Crystal record: K2CaI4 (I4/mmm)

This crystal was derived from Rb2CaBr4 (I4/mmm; itself a constructed crystal) by replacing Rb by K, then replacing Br by I.

How was it computed?
VASP relaxed the cell in HSE06, with PBE PAW potentials (K_sv, Ca_sv, I_GW), a 520 eV cutoff, Gaussian smearing of 0.02 eV, 25% exact exchange screened at 0.2 1/Å, and energies, forces and stresses corrected to twice the k-points along each axis by r2SCAN's change. A copy was also relaxed with r2SCAN (VASP).

Computing times, on virtual CPUs of a shared Intel Xeon server
Method | k-points | One run
HSE06 (VASP) | 3×3×3 | 6.9 min on 4 CPUs
r2SCAN (VASP) | 4×4×4 | 4.7 min on 1 CPU
TPSS (VASP) | 4×4×4 | 2.7 min on 2 CPUs
MS-B86bl (VASP) | 4×4×4 | 5 min on 1 CPU
DD-PBE0 (VASP) | 3×3×3 | 2.9 min on 8 CPUs
HSE06+BSE (VASP) | 4×4×4 | 24 min on 16 CPUs
One run is the wall time to compute the 7-atom cell from scratch, at fixed geometry with those k-points, plus any analysis of its bands, orbitals and charges, which differs between methods. One run of DD-PBE0 (VASP) leaves out the run for its permittivity. Semilocal runs correct the energies, forces and stresses of HSE06 (VASP) for a coarse k-mesh, and a single run's time leaves them out. The time of a method with +BSE in its name includes its semilocal bands and screening, but not the run whose gap it borrows.

A machine-learned potential finds that this structure, once disturbed, distorts and gains at least 35 meV per atom. Spin-orbit coupling is left out of the properties listed below, though the crystal holds I. The formation energy's elemental references include the I2 molecule. The HSE06 k-mesh is coarse, which can put its gap about 0.05 eV off.

Where are the atoms?
data_K2CaI4
_symmetry_space_group_name_H-M 'I4/mmm'
_symmetry_Int_Tables_number 139
_cell_length_a 6.134
_cell_length_b 6.134
_cell_length_c 17.958
_cell_angle_alpha 90
_cell_angle_beta 90
_cell_angle_gamma 90
loop_
_atom_site_label
_atom_site_fract_x
_atom_site_fract_y
_atom_site_fract_z
Ca1 0 0 0
I1 0 0.5 0
I2 0 0 0.1717
K1 0 0 0.3627

What does the calculation predict?
Band gap (eV): HSE06 gives 4.36, r2SCAN gives 3.98
Formation energy (eV/atom): HSE06 gives −1.702, r2SCAN gives −1.836
Volume per atom (Å³): HSE06 gives 48.26, r2SCAN gives 47.58
Harmonic-mean electron mass (m_e): r2SCAN gives 0.624

In HSE06 the gap is indirect; the conduction edge is mainly I s and K s. Local-orbital LDA in the program SIESTA disagrees on the volume per atom, giving 42.87 Å³. PBEsol in the program GPAW disagrees on the harmonic-mean electron mass, giving 0.439 m_e. Excitons were added by the Bethe-Salpeter equation (HSE06+BSE, in VASP), on PBEsol bands moved rigidly to the gap of HSE06. The equation's k-mesh and limited bands can put its refractive index 5% off, or 10% near the absorption edge. HSE06's gap is often 1 to 3 eV too narrow in a wide-gap crystal, and about 1 eV in a thin film, which puts the excitons too low by as much, and an index up to 15% too high. In HSE06+BSE, the mean refractive index at 589 nm is 2.02.

What is known of its stability?
At 0 K, PBEsol in the program GPAW finds it unstable, with imaginary vibration at the zone centre (down to 33i cm⁻¹).